Relaxed crystal structures

AgUBr6 (C2), relaxed in r2SCAN+rVV10:
{"group": "C2", "cell": {"a": 6.801, "b": 11.667, "c": 6.686, "beta": 108.61}, "sites": [["Ag", "2a", 0, 0, 0], ["U", "2b", 0, 0.1505, 0.5], ["Br", "4c", 0.234, 0.3106, 0.753], ["Br", "4c", 0.2426, 0.9849, 0.7433], ["Br", "4c", 0.2377, 0.6562, 0.7292]]}

Na2AgGdBr6 (R-3), relaxed in r2SCAN+rVV10:
{"group": "R-3", "cell": {"a": 7.237, "c": 19.351}, "sites": [["Gd", "3a", 0, 0, 0], ["Ag", "3b", 0, 0, 0.5], ["Na", "6c", 0, 0, 0.3201], ["Br", "18f", 0.3121, 0.981, 0.0829]]}

Ag2MoBr6 (P-31c), relaxed in r2SCAN+rVV10:
{"group": "P-31c", "cell": {"a": 6.807, "c": 12.033}, "sites": [["Ag", "2b", 0, 0, 0], ["Ag", "2c", "1/3", "2/3", 0.25], ["Mo", "2d", "2/3", "1/3", 0.25], ["Br", "12i", 0.3611, 0.0246, 0.1267]]}
